Relaxed surfaces of ZnS (P63mc)

Miller indices refer to the conventional cell with roughly a = 3.8 Å, c = 6.3 Å. A slab's termination, or an adsorbate's site, needn't be the most stable one. Unless it was free, the lattice is the bulk crystal's, which may come from another functional.

A (11-20) slab with H added as an adsorbate (1 H, 8 S and 8 Zn atoms, net moment 1 μB), relaxed in RPBE with the first 8 atoms held:
17
Lattice="6.3775 0 0 0 6.7478 0 0 0 19.7837" pbc="T T F"
S 2.353 1.188 5.602
S 5.541 5.56 5.602
Zn 0.178 0.781 6.172
Zn 3.367 5.967 6.172
Zn 3.106 2.244 7.556
Zn 6.295 4.504 7.556
S 5.522 2.231 7.69
S 2.333 4.517 7.69
S 2.338 1.149 9.6
S 5.514 5.629 9.578
Zn 6.304 1.148 9.729
Zn 3.112 5.621 9.7
Zn 0.152 4.207 11.118
Zn 3.264 2.469 11.381
S 5.539 2.227 11.659
S 2.322 4.633 11.689
H 2.26 2.117 12.652

A (11-20) slab with H added as an adsorbate (1 H, 8 S and 8 Zn atoms, net moment 1 μB), relaxed in RPBE with the first 8 atoms held:
17
Lattice="6.3775 0 0 0 6.7478 0 0 0 19.7837" pbc="T T F"
S 2.353 1.188 5.602
S 5.541 5.56 5.602
Zn 0.178 0.781 6.172
Zn 3.367 5.967 6.172
Zn 3.106 2.244 7.556
Zn 6.295 4.504 7.556
S 5.522 2.231 7.69
S 2.333 4.517 7.69
S 2.395 1.112 9.611
S 5.551 5.647 9.601
H 0.769 2.991 9.707
Zn 3.156 5.582 9.738
Zn 6.335 1.191 9.786
Zn 0.223 4.071 11.018
Zn 3.387 2.571 11.164
S 2.375 4.55 11.694
S 5.528 2.154 11.804

A (11-20) slab with H added as an adsorbate (1 H, 8 S and 8 Zn atoms, net moment 1 μB), relaxed in RPBE with the first 8 atoms held:
17
Lattice="6.3775 0 0 0 6.7478 0 0 0 19.7837" pbc="T T F"
S 2.353 1.188 5.602
S 5.541 5.56 5.602
Zn 0.178 0.781 6.172
Zn 3.367 5.967 6.172
Zn 3.106 2.244 7.556
Zn 6.295 4.504 7.556
S 5.522 2.231 7.69
S 2.333 4.517 7.69
S 2.459 1.112 9.647
S 5.516 5.568 9.647
Zn 0.017 1.178 9.71
Zn 3.117 5.537 9.753
Zn 0.035 3.82 11.02
Zn 3.231 2.543 11.299
S 2.157 4.517 11.65
S 5.139 2.524 12.649
H 4.649 3.465 13.509

A (11-20) slab with H added as an adsorbate (1 H, 8 S and 8 Zn atoms), relaxed in RPBE with the first 8 atoms held:
17
Lattice="6.3775 0 0 0 6.7478 0 0 0 19.7837" pbc="T T F"
S 2.353 1.188 5.602
S 5.541 5.56 5.602
Zn 0.178 0.781 6.172
Zn 3.367 5.967 6.172
Zn 3.106 2.244 7.556
Zn 6.295 4.504 7.556
S 5.522 2.231 7.69
S 2.333 4.517 7.69
S 2.259 1.206 9.595
Zn 6.231 1.13 9.738
S 5.611 5.552 9.665
Zn 3.134 5.66 9.698
Zn 3.173 2.481 11.28
Zn 6.362 4.086 11.296
H 2.594 5.036 11.534
S 5.37 2.077 11.726
S 1.982 4.114 12.498

A (11-20) slab with H added as an adsorbate (1 H, 8 S and 8 Zn atoms, net moment 1 μB), relaxed in RPBE with the first 8 atoms held:
17
Lattice="6.3775 0 0 0 6.7478 0 0 0 19.7837" pbc="T T F"
S 2.353 1.188 5.602
S 5.541 5.56 5.602
Zn 0.178 0.781 6.172
Zn 3.367 5.967 6.172
Zn 3.106 2.244 7.556
Zn 6.295 4.504 7.556
S 5.522 2.231 7.69
S 2.333 4.517 7.69
S 2.25 1.19 9.567
S 5.587 5.535 9.642
Zn 6.219 1.107 9.735
Zn 3.157 5.697 9.658
H 2.632 5.039 11.241
Zn 3.141 2.426 11.313
Zn 6.351 4.053 11.289
S 5.35 2.041 11.711
S 1.985 4.107 12.409

A (11-20) slab (8 S and 8 Zn atoms), relaxed in RPBE with the first 8 atoms held:
16
Lattice="6.3775 0 0 0 6.7478 0 0 0 19.7837" pbc="T T F"
S 2.353 1.188 5.602
S 5.541 5.56 5.602
Zn 0.178 0.781 6.172
Zn 3.367 5.967 6.172
Zn 3.106 2.244 7.556
Zn 6.295 4.504 7.556
S 5.522 2.231 7.69
S 2.333 4.517 7.69
S 2.323 1.147 9.595
S 5.511 5.611 9.593
Zn 6.284 1.134 9.738
Zn 3.095 5.626 9.731
Zn 3.352 2.602 11.113
Zn 0.163 4.158 11.111
S 5.526 2.192 11.684
S 2.336 4.57 11.684
